Relaxed point defects in Ca2Li2SbAs (Pmc21)

Each is one defect in a periodic cell, named by the atoms that it adds and removes. Nearby atoms may have rearranged, and its site needn't be the most stable one. Unless it was free, the lattice is the bulk crystal's, which may come from another functional.

Li in place of one As atom (As7Ca16Li17Sb8, charge -4), relaxed in r2SCAN+rVV10:
48
Lattice="0 8.133 -7.4188 0 -8.133 -7.4188 -8.8898 0 -7.4188" pbc="T T T"
Ca -6.671 -0.347 -18.637
Ca -8.864 -3.689 -18.482
Li -6.674 2.871 -16.882
Sb -4.409 -1.26 -16.545
Li -6.674 -2.624 -15.884
Ca -6.66 0.571 -15.039
Ca -2.288 0.579 -15.044
Ca -8.884 -4.43 -14.828
Ca -8.86 3.668 -14.802
Ca -4.496 3.678 -14.785
Li -4.441 -1.561 -13.703
Li -8.883 6.598 -13.698
As -6.666 -2.938 -13.193
As -2.216 -2.94 -13.112
As -6.663 5.283 -13.015
Sb -0.046 1.215 -12.9
Sb -4.442 1.173 -12.766
Li -6.684 -5.484 -12.33
Li -6.669 2.636 -12.191
Li -2.247 2.626 -12.11
Ca -6.657 -0.665 -11.273
Ca -2.246 -0.575 -11.317
Ca -8.886 -3.721 -11.054
Ca -4.476 4.452 -11.054
Ca -4.463 -3.743 -11.027
Li -4.331 -6.652 -9.994
Li -4.429 1.548 -9.973
Li -0.13 1.516 -10.042
As -2.166 -5.166 -9.417
As -6.671 2.94 -9.41
As -2.274 2.939 -9.416
Sb -0.037 -1.255 -9.129
Sb -4.427 -1.162 -9.111
Li -2.247 -2.652 -8.396
Li -6.666 -2.566 -8.369
Li -2.19 5.483 -8.427
Ca -6.651 0.559 -7.6
Ca -2.165 0.591 -7.629
Ca -4.434 3.697 -7.421
Li 0 -1.551 -6.281
Li -4.452 -1.523 -6.231
As -2.237 -2.943 -5.67
Sb -4.408 1.23 -5.471
Sb -0.001 1.16 -5.363
Li -2.192 2.629 -4.714
Ca -2.226 -0.56 -3.884
Li -0.025 1.539 -2.565
Sb -0.024 -1.175 -1.711

Li in place of one As atom (As7Ca16Li17Sb8, charge -1, atomic moments summing to 0.8 μB), relaxed in r2SCAN+rVV10:
48
Lattice="0 8.133 -7.4188 0 -8.133 -7.4188 -8.8898 0 -7.4188" pbc="T T T"
Ca -6.673 -0.403 -18.67
Ca -8.866 -3.711 -18.489
Li -6.676 2.894 -16.826
Sb -4.427 -1.245 -16.553
Li -6.679 -2.665 -15.898
Ca -6.67 0.442 -14.977
Ca -2.242 0.525 -15.014
Ca -4.423 3.687 -14.755
Li -4.428 -1.549 -13.706
Li -8.874 6.607 -13.684
As -6.671 -2.898 -13.16
As -2.214 -2.923 -13.111
As -6.669 5.24 -13.067
Sb -0.021 1.233 -12.873
Sb -4.439 1.183 -12.801
Li -6.665 -5.44 -12.303
Li -6.661 2.644 -12.197
Li -2.242 2.645 -12.142
Ca -6.672 -0.574 -11.276
Ca -2.227 -0.539 -11.308
Ca -4.401 -3.699 -11.097
Ca -4.468 4.431 -11.073
Li -4.35 -6.634 -10
Li -8.889 1.534 -9.98
Li -4.443 1.541 -9.978
Li -0.112 1.502 -10.018
As -2.192 -5.217 -9.409
As -6.666 2.922 -9.403
As -2.254 2.941 -9.402
Sb -0.027 -1.25 -9.139
Sb -4.436 -1.196 -9.119
Li -2.218 5.466 -8.46
Li -2.242 -2.665 -8.437
Li -6.668 -2.553 -8.344
Ca -6.666 0.546 -7.588
Ca -2.198 0.539 -7.601
Ca -0.013 -4.43 -7.396
Ca -4.445 3.711 -7.394
Ca -0.036 3.701 -7.338
Li -4.449 -1.525 -6.263
Li -0.011 -1.549 -6.286
As -2.237 -2.921 -5.686
Sb -4.426 1.238 -5.451
Sb -0.001 1.19 -5.387
Li -2.199 2.645 -4.724
Ca -2.222 -0.519 -3.885
Ca -0.05 -3.699 -3.681
Sb -0.013 -1.208 -1.707

Li in place of one As atom (As7Ca16Li17Sb8, charge -3, atomic moments summing to 0.3 μB), relaxed in r2SCAN+rVV10:
48
Lattice="0 8.133 -7.4188 0 -8.133 -7.4188 -8.8898 0 -7.4188" pbc="T T T"
Ca -6.672 -0.382 -18.652
Ca -8.862 -3.699 -18.49
Li -6.671 2.895 -16.864
Sb -4.418 -1.267 -16.548
Li -6.68 -2.648 -15.884
Ca -6.664 0.543 -15.052
Ca -2.291 0.57 -15.037
Ca -8.874 3.668 -14.801
Ca -4.473 3.67 -14.789
Li -8.885 -1.553 -13.699
Li -4.442 -1.554 -13.697
Li -8.883 6.593 -13.693
As -6.672 -2.941 -13.178
As -2.221 -2.937 -13.107
As -6.671 5.261 -13.028
Sb -0.036 1.213 -12.887
Sb -8.888 1.173 -12.785
Sb -4.447 1.171 -12.78
Li -6.666 -5.483 -12.307
Li -6.666 2.637 -12.182
Li -2.244 2.644 -12.132
Ca -6.664 -0.646 -11.278
Ca -2.245 -0.55 -11.312
Ca -4.467 4.441 -11.074
Ca -8.882 -3.719 -11.041
Ca -4.457 -3.719 -11.037
Li -4.343 -6.645 -10.004
Li -0.119 1.506 -10.018
Li -4.443 1.554 -9.978
As -2.171 -5.176 -9.411
As -6.672 2.934 -9.4
As -2.286 2.945 -9.418
Sb -0.029 -1.264 -9.132
Sb -4.42 -1.152 -9.107
Li -2.247 -2.655 -8.408
Li -6.664 -2.55 -8.369
Li -2.197 5.472 -8.436
Ca -6.656 0.553 -7.607
Ca -2.16 0.58 -7.631
Ca -0.016 -4.426 -7.398
Ca -4.432 3.71 -7.406
Li -4.447 -1.534 -6.247
As -2.231 -2.938 -5.677
Sb -4.412 1.223 -5.464
Li -2.198 2.648 -4.718
Ca -2.209 -0.552 -3.888
Li -0.016 1.551 -2.565
Sb -0.026 -1.167 -1.701

Li in place of one Sb atom (As8Ca16Li17Sb7, charge +4), relaxed in r2SCAN+rVV10:
48
Lattice="0 8.133 -7.4188 0 -8.133 -7.4188 -8.8898 0 -7.4188" pbc="T T T"
Ca -6.51 -0.612 -18.711
Ca -8.884 -3.699 -18.591
As -6.826 2.774 -16.969
Sb -8.889 -1.143 -16.755
Sb -4.384 -1.316 -16.623
Li -6.662 -2.68 -16.007
Ca -2.341 0.485 -15.185
Ca -6.48 0.367 -15.025
Ca -4.426 3.708 -14.885
Ca -8.886 3.878 -14.752
Li -8.882 -1.499 -13.783
Li -4.394 -1.593 -13.748
Li -8.878 6.542 -13.71
As -6.706 -2.93 -13.218
As -2.221 -2.9 -13.188
As -6.661 5.232 -13.189
Sb -8.881 1.22 -13.034
Sb -4.331 1.238 -12.913
Li -6.66 2.668 -12.264
Li -6.613 -5.345 -12.215
Li -2.272 2.801 -12.203
Ca -6.673 -0.496 -11.384
Ca -2.38 -0.608 -11.293
Ca -4.417 -3.733 -11.158
Ca -4.469 4.395 -11.163
Ca -8.879 -3.507 -11.046
Li -0.01 1.517 -10.632
Li -4.473 -6.607 -10.064
Li -4.432 1.526 -10.072
As -2.072 2.772 -9.553
As -2.218 -5.242 -9.493
As -6.671 2.896 -9.487
Sb -4.501 -1.314 -9.212
Sb -8.887 -1.11 -9.066
Li -2.237 -2.68 -8.594
Li -6.694 -2.7 -8.534
Li -2.196 5.432 -8.535
Li -0.001 1.441 -8.426
Ca -6.544 0.484 -7.773
Ca -0.012 -4.312 -7.566
Ca -2.405 0.363 -7.613
Ca -4.465 3.713 -7.47
Li -4.472 -1.598 -6.329
As -2.167 -2.926 -5.799
Sb -4.547 1.234 -5.494
Li -2.205 2.665 -4.853
Ca -2.212 -0.489 -3.958
Li -0.001 1.563 -2.661

Li in place of one Sb atom (As8Ca16Li17Sb7, charge -2, atomic moments summing to 0.6 μB), relaxed in r2SCAN+rVV10:
48
Lattice="0 8.133 -7.4188 0 -8.133 -7.4188 -8.8898 0 -7.4188" pbc="T T T"
Li -8.875 1.177 -20.292
Ca -6.74 -0.502 -18.773
As -6.647 2.921 -16.791
Sb -4.446 -1.214 -16.57
Sb -8.888 -1.197 -16.525
Li -6.68 -2.663 -15.874
Ca -6.642 0.504 -14.986
Ca -2.131 0.535 -14.982
Ca -4.424 3.7 -14.779
Ca -8.882 -4.483 -14.702
Li -8.874 -1.545 -13.684
Li -4.407 -1.541 -13.712
As -2.253 -3.018 -13.128
As -6.63 -2.853 -13.117
As -6.646 5.158 -13.125
Sb -8.885 1.212 -12.833
Sb -4.417 1.234 -12.839
Li -6.657 2.656 -12.159
Li -2.152 2.669 -12.152
Li -6.708 -5.45 -12.142
Ca -2.156 -0.527 -11.365
Ca -6.655 -0.498 -11.295
Ca -8.871 -3.719 -11.097
Ca -4.433 -3.706 -11.089
Ca -0.003 -3.652 -11.105
Ca -4.445 4.425 -11.098
Li -4.453 -6.589 -9.983
Li -4.44 1.542 -9.979
Li -0.002 1.586 -10
Li -8.889 1.572 -9.94
As -2.236 -5.19 -9.437
As -6.652 2.939 -9.434
As -2.228 2.916 -9.373
Sb -8.887 -1.244 -9.181
Sb -4.44 -1.216 -9.146
Li -2.229 5.457 -8.451
Li -6.67 -2.67 -8.446
Li -2.211 -2.661 -8.442
Ca -2.238 0.506 -7.576
Ca -6.757 0.523 -7.543
Ca -4.471 3.68 -7.363
Ca -0.007 3.675 -7.369
Li -4.47 -1.537 -6.277
Li -0.031 6.525 -6.296
As -2.245 -2.88 -5.695
Sb -4.465 1.202 -5.425
Li -2.232 2.634 -4.745
Ca -2.227 -0.515 -3.882

Li in place of one Sb atom (As8Ca16Li17Sb7, charge -4), loosely relaxed in r2SCAN+rVV10:
48
Lattice="0 8.133 -7.4188 0 -8.133 -7.4188 -8.8898 0 -7.4188" pbc="T T T"
Li -8.878 1.196 -20.274
Ca -6.752 -0.491 -18.772
Li -8.871 1.584 -17.403
As -6.624 2.926 -16.768
Sb -4.446 -1.2 -16.567
Li -6.69 -2.671 -15.86
Ca -6.663 0.503 -14.97
Ca -2.092 0.557 -14.983
Ca -4.411 3.681 -14.77
Li -4.407 -1.54 -13.72
As -2.241 -2.998 -13.132
As -6.625 -2.871 -13.118
As -6.636 5.145 -13.122
Sb -8.885 1.212 -12.821
Sb -4.442 1.213 -12.839
Li -6.651 2.648 -12.156
Li -2.186 2.665 -12.183
Li -6.682 -5.5 -12.125
Ca -2.129 -0.475 -11.369
Ca -6.665 -0.513 -11.307
Ca -8.882 -3.775 -11.134
Ca -4.428 -3.679 -11.081
Ca -0.003 -3.612 -11.113
Ca -4.44 4.451 -11.089
Li -4.456 -6.572 -10.001
Li -4.453 1.565 -9.976
Li -8.874 1.583 -9.916
As -2.247 -5.171 -9.469
As -6.629 2.971 -9.456
As -2.243 2.911 -9.359
Sb -4.438 -1.201 -9.14
Sb -0.005 -1.191 -9.072
Li -2.233 5.455 -8.481
Li -6.659 -2.673 -8.435
Li -2.205 -2.661 -8.437
Ca -2.237 0.508 -7.552
Ca -6.771 0.531 -7.54
Ca -4.47 3.656 -7.352
Ca -0.024 3.669 -7.372
Ca 0 -4.555 -7.289
Li -0.006 -1.593 -6.274
Li -4.489 -1.542 -6.283
Li -0.006 6.551 -6.306
As -2.277 -2.874 -5.695
Sb -4.45 1.216 -5.427
Li -2.229 2.641 -4.751
Ca -2.224 -0.51 -3.892
Sb -0.001 -1.293 -1.786

Li in place of one Sb atom (As8Ca16Li17Sb7, charge +3, atomic moments summing to 0.2 μB), relaxed in r2SCAN+rVV10:
48
Lattice="0 8.133 -7.4188 0 -8.133 -7.4188 -8.8898 0 -7.4188" pbc="T T T"
Ca -6.543 -0.58 -18.722
Ca -8.886 -3.697 -18.57
As -6.805 2.783 -16.959
Sb -8.888 -1.154 -16.727
Sb -4.39 -1.307 -16.626
Li -6.671 -2.688 -15.995
Li -8.888 1.46 -15.923
Ca -2.287 0.492 -15.132
Ca -6.489 0.381 -15.021
Ca -4.432 3.712 -14.886
Ca -8.887 3.891 -14.752
Li -8.879 -1.509 -13.8
Li -4.399 -1.588 -13.748
As -6.692 -2.911 -13.206
As -2.221 -2.895 -13.18
As -6.665 5.249 -13.183
Sb -8.884 1.23 -13.039
Sb -4.354 1.253 -12.903
Li -6.677 -5.394 -12.264
Li -6.668 2.672 -12.264
Li -2.206 2.748 -12.254
Ca -6.679 -0.484 -11.383
Ca -2.347 -0.58 -11.307
Ca -4.451 -3.746 -11.173
Ca -4.434 4.382 -11.17
Ca -8.881 -3.534 -11.064
Li -0.009 1.52 -10.754
Li -4.46 -6.613 -10.057
Li -4.439 1.52 -10.056
As -2.217 -5.244 -9.478
As -2.086 2.779 -9.541
As -6.673 2.888 -9.472
Sb -4.492 -1.304 -9.209
Li -2.22 -2.687 -8.579
Li -6.694 -2.695 -8.542
Li -2.2 5.434 -8.539
Ca -6.602 0.475 -7.709
Ca -2.388 0.373 -7.605
Ca -0.004 -4.388 -7.49
Ca -4.455 3.704 -7.468
Li -4.47 -1.584 -6.319
Li 0.001 6.605 -6.271
As -2.18 -2.916 -5.796
Sb -4.526 1.228 -5.484
Li -2.213 2.665 -4.851
Ca -2.202 -0.49 -3.96
Li 0 1.558 -2.664
Sb -0.002 -1.132 -1.681

Li in place of one Sb atom (As8Ca16Li17Sb7, charge -1, atomic moments summing to 0.3 μB), loosely relaxed in r2SCAN+rVV10:
48
Lattice="0 8.133 -7.4188 0 -8.133 -7.4188 -8.8898 0 -7.4188" pbc="T T T"
Li -8.882 1.177 -20.275
Ca -6.68 -0.511 -18.739
Ca -8.88 -3.705 -18.494
As -6.664 2.915 -16.811
Sb -4.443 -1.212 -16.559
Li -6.69 -2.663 -15.87
Ca -6.66 0.516 -14.995
Ca -2.165 0.545 -14.988
Ca -4.425 3.701 -14.783
Li -8.872 -1.556 -13.703
Li -4.424 -1.539 -13.706
Li -8.882 6.545 -13.712
As -2.229 -2.953 -13.122
As -6.648 -2.896 -13.113
As -6.653 5.18 -13.116
Sb -8.882 1.212 -12.832
Sb -4.432 1.226 -12.843
Li -6.691 -5.461 -12.158
Li -6.653 2.659 -12.165
Li -2.178 2.653 -12.134
Ca -6.663 -0.502 -11.308
Ca -2.21 -0.518 -11.328
Ca -8.888 -3.714 -11.096
Ca -4.436 -3.704 -11.09
Ca -4.439 4.429 -11.094
Li -4.453 -6.591 -9.987
Li -4.446 1.544 -9.986
Li -0.03 1.577 -9.975
As -2.237 -5.195 -9.432
As -6.648 2.933 -9.424
As -2.233 2.921 -9.384
Sb -4.448 -1.216 -9.14
Sb 0 -1.202 -9.143
Li -6.666 -2.679 -8.453
Li -2.234 5.458 -8.455
Li -2.208 -2.665 -8.447
Ca -6.704 0.525 -7.576
Ca -2.219 0.507 -7.573
Ca -4.463 3.697 -7.369
Ca -0.002 3.687 -7.368
Ca -0.006 -4.499 -7.322
Li -4.448 -1.536 -6.277
As -2.235 -2.889 -5.698
Sb -4.452 1.219 -5.427
Li -2.218 2.658 -4.754
Ca -2.221 -0.504 -3.889
Li -0.007 1.551 -2.512
Sb 0.001 -1.246 -1.734

Li in place of one Sb atom (As8Ca16Li17Sb7, charge -3, atomic moments summing to 0.3 μB), loosely relaxed in r2SCAN+rVV10:
48
Lattice="0 8.133 -7.4188 0 -8.133 -7.4188 -8.8898 0 -7.4188" pbc="T T T"
Ca -6.749 -0.488 -18.792
As -6.645 2.919 -16.788
Sb -4.44 -1.206 -16.568
Sb -8.889 -1.192 -16.514
Li -6.686 -2.667 -15.865
Ca -6.654 0.501 -14.975
Ca -2.114 0.558 -14.954
Ca -4.406 3.678 -14.763
Li -8.883 -1.559 -13.689
Li -4.415 -1.542 -13.716
As -2.251 -3.005 -13.129
As -6.635 -2.867 -13.113
As -6.634 5.145 -13.126
Li -0.001 1.185 -12.866
Sb -8.884 1.216 -12.829
Sb -4.445 1.21 -12.837
Li -6.697 -5.488 -12.152
Li -6.658 2.644 -12.157
Li -2.192 2.67 -12.174
Ca -2.14 -0.5 -11.37
Ca -6.667 -0.503 -11.307
Ca -8.888 -3.747 -11.112
Ca -4.433 -3.713 -11.093
Ca 0.001 -3.626 -11.108
Ca -4.449 4.438 -11.099
Li -4.452 -6.589 -9.983
Li -4.447 1.548 -9.977
Li -0.005 1.585 -9.994
Li -8.878 1.582 -9.932
As -2.239 -5.183 -9.445
As -2.239 2.921 -9.363
As -6.64 2.962 -9.44
Sb -8.884 -1.267 -9.188
Sb -4.434 -1.213 -9.152
Li -2.229 5.465 -8.472
Li -6.659 -2.672 -8.441
Li -2.206 -2.667 -8.446
Ca -6.742 0.532 -7.558
Ca -2.231 0.499 -7.557
Ca -4.464 3.67 -7.355
Ca -0.021 3.674 -7.359
Ca -0.007 -4.53 -7.264
Li -4.478 -1.537 -6.281
Li 0 6.542 -6.293
As -2.255 -2.862 -5.695
Sb -4.443 1.212 -5.428
Li -2.219 2.638 -4.749
Ca -2.224 -0.497 -3.889

Ca in place of one As atom (As7Ca17Li16Sb8, charge +1, atomic moments summing to 0.6 μB), loosely relaxed in r2SCAN+rVV10:
48
Lattice="0 8.133 -7.4188 0 -8.133 -7.4188 -8.8898 0 -7.4188" pbc="T T T"
Sb -8.831 1.308 -20.166
Ca -6.669 -0.624 -18.613
Ca -8.849 -3.734 -18.44
Sb -4.423 -1.275 -16.47
Li -6.68 -2.688 -15.698
Ca -6.669 0.624 -15.094
Ca -2.199 0.488 -14.921
Ca -8.881 3.723 -14.801
Ca -4.463 3.711 -14.793
Li -6.669 -5.298 -13.726
Li -8.853 -1.506 -13.64
Li -4.476 -1.505 -13.639
Li -8.854 6.595 -13.632
As -2.147 -2.856 -13.1
As -6.669 5.207 -13.093
As -6.673 -2.966 -12.901
Sb -8.869 1.22 -12.799
Sb -4.459 1.219 -12.8
Li -6.662 2.655 -12.164
Li -2.278 2.648 -12.139
Ca -6.669 -0.543 -11.246
Ca -2.215 -0.47 -11.247
Ca -4.098 -3.565 -11.055
Ca -4.487 4.418 -11.017
Ca -6.674 -5.318 -10.802
Li -0.253 1.432 -9.854
Li -8.836 1.537 -9.897
Li -4.489 1.551 -9.896
Li -4.224 -6.707 -9.84
As -2.171 -5.251 -9.376
As -2.281 2.915 -9.373
As -6.668 2.909 -9.151
Sb -0.028 -1.287 -9.05
Sb -4.429 -1.183 -9.085
Li -6.662 -2.691 -8.516
Li -2.278 -2.606 -8.4
Li -2.178 5.512 -8.436
Ca -6.664 0.325 -7.549
Ca -2.246 0.509 -7.498
Ca -0.22 -4.357 -7.379
Ca -4.24 3.787 -7.382
Li -4.47 -1.534 -6.211
As -2.309 -2.851 -5.675
Sb -4.509 1.317 -5.319
Li -2.163 2.646 -4.727
Ca -2.235 -0.448 -3.814
Ca -0.333 -3.562 -3.645
Sb -0.011 -1.193 -1.666

Ca in place of one As atom (As7Ca17Li16Sb8, charge +3), loosely relaxed in r2SCAN+rVV10:
48
Lattice="0 8.133 -7.4188 0 -8.133 -7.4188 -8.8898 0 -7.4188" pbc="T T T"
Sb -8.819 1.307 -20.162
Ca -6.673 -0.7 -18.676
Ca -8.85 -3.734 -18.434
Sb -4.459 -1.223 -16.475
Li -6.678 -2.711 -15.717
Ca -6.674 0.493 -14.913
Ca -2.2 0.468 -14.903
Ca -4.393 3.723 -14.698
Li -6.672 -5.268 -13.861
Li -8.885 -1.507 -13.633
Li -4.456 -1.505 -13.632
Li -8.854 6.605 -13.634
As -2.144 -2.839 -13.108
As -6.666 5.17 -13.119
As -6.669 -2.958 -12.904
Sb -8.878 1.23 -12.788
Sb -4.45 1.225 -12.785
Li -6.663 2.642 -12.128
Li -2.27 2.642 -12.125
Ca -2.216 -0.478 -11.254
Ca -6.667 -0.536 -11.23
Ca -4.056 -3.528 -11.103
Ca -6.677 -5.302 -11.013
Ca -4.492 4.421 -11.014
Li -4.216 -6.713 -9.856
Li -0.265 1.418 -9.87
Li -8.83 1.522 -9.892
Li -4.468 1.542 -9.889
As -2.229 -5.267 -9.372
As -2.212 2.964 -9.362
As -6.664 2.908 -9.16
Sb -8.885 -1.243 -9.078
Sb -4.442 -1.224 -9.082
Sb -0.001 -1.239 -9.065
Li -6.657 -2.677 -8.425
Li -2.269 -2.582 -8.407
Li -2.197 5.538 -8.441
Ca -6.665 0.321 -7.551
Ca -2.243 0.492 -7.481
Ca -0.246 -4.354 -7.38
Ca -4.22 3.794 -7.37
Ca -0.052 3.749 -7.285
Li -4.47 -1.526 -6.218
As -2.311 -2.829 -5.692
Sb -4.519 1.315 -5.325
Li -2.171 2.639 -4.721
Ca -2.232 -0.435 -3.813
Ca -0.388 -3.515 -3.689

Ca in place of one As atom (As7Ca17Li16Sb8, charge -1), loosely relaxed in r2SCAN+rVV10:
48
Lattice="0 8.133 -7.4188 0 -8.133 -7.4188 -8.8898 0 -7.4188" pbc="T T T"
Sb -8.84 1.296 -20.165
Ca -6.669 -0.566 -18.59
Ca -8.854 -3.729 -18.428
Sb -4.413 -1.286 -16.464
Li -6.683 -2.69 -15.71
Ca -6.676 0.659 -15.142
Ca -2.207 0.514 -14.931
Ca -8.859 3.681 -14.849
Ca -4.478 3.697 -14.826
Li -6.676 -5.314 -13.638
Li -8.851 -1.515 -13.637
Li -4.462 -1.517 -13.619
Li -8.862 6.558 -13.633
As -2.162 -2.886 -13.087
As -6.671 5.196 -13.054
As -6.68 -2.982 -12.922
Sb -8.858 1.203 -12.779
Sb -4.469 1.202 -12.79
Li -6.66 2.632 -12.095
Li -2.284 2.634 -12.129
Ca -6.665 -0.617 -11.224
Ca -2.231 -0.499 -11.249
Ca -4.172 -3.621 -11.014
Ca -4.471 4.441 -10.999
Ca -6.687 -5.317 -10.709
Li -0.292 1.404 -9.857
Li -8.851 1.535 -9.898
Li -4.483 1.553 -9.901
Li -4.197 -6.731 -9.827
As -2.152 -5.233 -9.372
As -2.302 2.898 -9.382
As -6.673 2.906 -9.159
Sb -4.417 -1.156 -9.07
Sb -0.027 -1.312 -9.044
Li -6.647 -2.631 -8.481
Li -2.276 -2.608 -8.382
Li -2.17 5.505 -8.42
Ca -6.656 0.358 -7.556
Ca -2.227 0.538 -7.513
Ca -0.208 -4.368 -7.373
Ca -4.252 3.77 -7.395
Li -4.47 -1.543 -6.195
As -2.301 -2.874 -5.662
Sb -4.505 1.316 -5.334
Li -2.161 2.646 -4.729
Ca -2.227 -0.488 -3.805
Ca -0.27 -3.61 -3.62
Sb -0.024 -1.188 -1.656

Ca in place of one As atom (As7Ca17Li16Sb8, charge +2, atomic moments summing to 0.3 μB), loosely relaxed in r2SCAN+rVV10:
48
Lattice="0 8.133 -7.4188 0 -8.133 -7.4188 -8.8898 0 -7.4188" pbc="T T T"
Sb -8.835 1.309 -20.172
Ca -6.708 -0.656 -18.649
Ca -8.855 -3.74 -18.434
Sb -4.458 -1.208 -16.478
Li -6.676 -2.7 -15.703
Ca -6.713 0.561 -15.022
Ca -2.187 0.48 -14.917
Ca -4.395 3.73 -14.751
Li -6.675 -5.286 -13.789
Li -8.869 -1.509 -13.633
Li -4.475 -1.505 -13.638
Li -8.856 6.591 -13.639
As -2.152 -2.851 -13.107
As -6.665 5.18 -13.116
As -6.672 -2.969 -12.896
Sb -8.875 1.231 -12.793
Sb -4.464 1.222 -12.809
Li -6.661 2.648 -12.146
Li -2.28 2.641 -12.138
Ca -2.211 -0.481 -11.257
Ca -6.667 -0.543 -11.241
Ca -4.083 -3.552 -11.052
Ca -4.493 4.429 -11.014
Ca -6.679 -5.323 -10.886
Li -4.204 -6.653 -9.851
Li -0.248 1.396 -9.857
Li -8.812 1.53 -9.89
Li -4.47 1.549 -9.898
As -2.167 -5.259 -9.371
As -2.23 2.95 -9.366
Sb -0.028 -1.297 -9.052
Sb -8.887 -1.24 -9.087
Sb -4.429 -1.191 -9.086
As -6.649 2.909 -9.15
Li -6.631 -2.699 -8.47
Li -2.271 -2.597 -8.403
Li -2.203 5.534 -8.437
Ca -6.67 0.321 -7.55
Ca -2.241 0.497 -7.487
Ca -0.226 -4.354 -7.38
Ca -4.232 3.783 -7.363
Ca -0.035 3.74 -7.331
Li -4.472 -1.525 -6.217
As -2.313 -2.837 -5.678
Sb -4.519 1.312 -5.314
Li -2.173 2.647 -4.723
Ca -2.233 -0.432 -3.809
Ca -0.365 -3.547 -3.68

Ca in place of one As atom (As7Ca17Li16Sb8, charge +4, atomic moments summing to 0.2 μB), loosely relaxed in r2SCAN+rVV10:
48
Lattice="0 8.133 -7.4188 0 -8.133 -7.4188 -8.8898 0 -7.4188" pbc="T T T"
Sb -8.81 1.311 -20.152
Ca -6.673 -0.745 -18.693
Ca -8.85 -3.725 -18.431
Sb -8.88 -1.228 -16.487
Sb -4.467 -1.216 -16.483
Li -6.675 -2.729 -15.752
Ca -2.21 0.473 -14.897
Ca -6.668 0.391 -14.844
Ca -4.347 3.739 -14.653
Li -6.669 -5.243 -13.914
Li -4.432 -1.507 -13.625
Li -8.854 6.614 -13.638
As -2.142 -2.826 -13.108
As -6.667 5.148 -13.141
As -6.664 -2.95 -12.898
Sb -8.876 1.225 -12.779
Sb -4.453 1.226 -12.774
Li -6.664 2.639 -12.132
Li -2.265 2.638 -12.123
Ca -2.224 -0.479 -11.252
Ca -6.669 -0.531 -11.206
Ca -6.676 -5.298 -11.103
Ca -4.036 -3.505 -11.121
Ca -4.488 4.416 -11.016
Li -4.168 -6.748 -9.898
Li -0.3 1.391 -9.895
Li -8.849 1.524 -9.893
Li -4.476 1.534 -9.888
As -2.259 -5.236 -9.363
As -2.19 2.953 -9.359
As -6.666 2.909 -9.171
Sb -8.887 -1.245 -9.075
Sb -4.448 -1.24 -9.078
Li -2.263 -2.575 -8.417
Li -2.199 5.554 -8.439
Li -6.667 -2.601 -8.336
Ca -6.667 0.346 -7.555
Ca -2.238 0.483 -7.478
Ca -0.253 -4.347 -7.379
Ca -4.204 3.797 -7.37
Ca -0.103 3.758 -7.239
Li -4.471 -1.521 -6.22
Li -0.011 -1.51 -6.212
As -2.306 -2.822 -5.693
Sb -4.524 1.315 -5.316
Li -2.171 2.635 -4.71
Ca -2.224 -0.459 -3.824
Ca -0.407 -3.496 -3.702

Ca in place of one Sb atom (As8Ca17Li16Sb7, charge +1, atomic moments summing to 0.6 μB), loosely relaxed in r2SCAN+rVV10:
48
Lattice="0 8.133 -7.4188 0 -8.133 -7.4188 -8.8898 0 -7.4188" pbc="T T T"
Ca -6.442 -0.698 -18.761
Ca -8.886 1.338 -18.796
Ca -8.883 -3.733 -18.521
As -6.773 2.801 -16.933
Sb -8.885 -1.172 -16.71
Sb -4.358 -1.309 -16.578
Li -8.888 1.498 -16.039
Li -6.68 -2.723 -15.943
Ca -6.508 0.342 -14.984
Ca -2.136 0.514 -14.932
Ca -4.484 3.693 -14.875
Ca -8.889 -4.516 -14.715
Li -4.39 -1.589 -13.753
Li -8.874 -1.511 -13.8
As -2.243 -2.989 -13.167
As -6.643 -2.79 -13.204
As -6.644 5.154 -13.165
Sb -8.884 1.234 -13.025
Sb -4.419 1.262 -12.871
Li -6.614 -5.304 -12.474
Li -2.261 2.832 -12.462
Li -6.675 2.653 -12.241
Ca -2.451 -0.698 -11.354
Ca -6.674 -0.442 -11.329
Ca -4.485 -3.781 -11.139
Ca -8.884 -3.52 -11.136
Ca -4.407 4.351 -11.139
Li -4.445 -6.641 -10.004
Li -8.889 1.547 -10.002
Li -4.445 1.492 -10.004
As -2.109 2.799 -9.523
As -2.225 -5.256 -9.435
As -6.661 2.875 -9.434
Sb -4.521 -1.306 -9.157
Li -6.71 -2.694 -8.521
Li -2.209 -2.721 -8.532
Li -2.184 5.439 -8.525
Ca -2.367 0.332 -7.562
Ca -6.751 0.5 -7.505
Ca -4.398 3.676 -7.462
Ca -0.004 3.9 -7.31
Li -4.49 -1.579 -6.317
Li -0.007 6.675 -6.139
As -2.238 -2.797 -5.789
Sb -4.465 1.237 -5.451
Li -2.211 2.643 -4.821
Ca -2.206 -0.453 -3.913
Sb -0.001 -1.181 -1.705

Ca in place of one Sb atom (As8Ca17Li16Sb7, charge +3), loosely relaxed in r2SCAN+rVV10:
48
Lattice="0 8.133 -7.4188 0 -8.133 -7.4188 -8.8898 0 -7.4188" pbc="T T T"
Ca -6.415 -0.737 -18.724
As -6.791 2.808 -16.934
Sb -8.888 -1.174 -16.731
Sb -4.36 -1.321 -16.576
Li -6.666 -2.717 -15.958
Li -8.886 1.459 -15.835
Ca -6.469 0.352 -14.995
Ca -2.217 0.512 -15.046
Ca -4.465 3.705 -14.882
Ca -8.886 -4.454 -14.848
Ca -8.888 3.913 -14.74
Li -4.393 -1.61 -13.754
Li -8.87 -1.501 -13.815
As -2.23 -2.953 -13.173
As -6.674 -2.846 -13.201
As -6.661 5.2 -13.18
Sb -8.884 1.228 -13.023
Sb -4.36 1.262 -12.867
Li -6.625 -5.316 -12.423
Li -2.255 2.83 -12.431
Li -6.67 2.665 -12.251
Ca -2.478 -0.743 -11.316
Ca -6.669 -0.45 -11.339
Ca -4.477 -3.778 -11.143
Ca 0.001 -3.742 -11.129
Ca -8.877 -3.421 -11.11
Ca -0.009 1.404 -11.072
Ca -4.409 4.346 -11.137
Li -4.455 -6.639 -10.026
Li -4.435 1.494 -10.015
As -2.224 -5.257 -9.457
As -2.1 2.809 -9.508
As -6.665 2.873 -9.451
Sb -4.515 -1.322 -9.163
Li -6.708 -2.694 -8.523
Li -2.216 -2.719 -8.541
Li -2.189 5.438 -8.51
Ca -2.396 0.335 -7.573
Ca -6.679 0.478 -7.621
Ca -4.422 3.682 -7.46
Li -4.475 -1.597 -6.313
Li -0.013 6.653 -6.204
As -2.189 -2.855 -5.798
Sb -4.523 1.204 -5.458
Li -2.227 2.647 -4.84
Ca -2.208 -0.467 -3.921
Li 0.001 1.544 -2.628
Sb -0.005 -1.147 -1.679
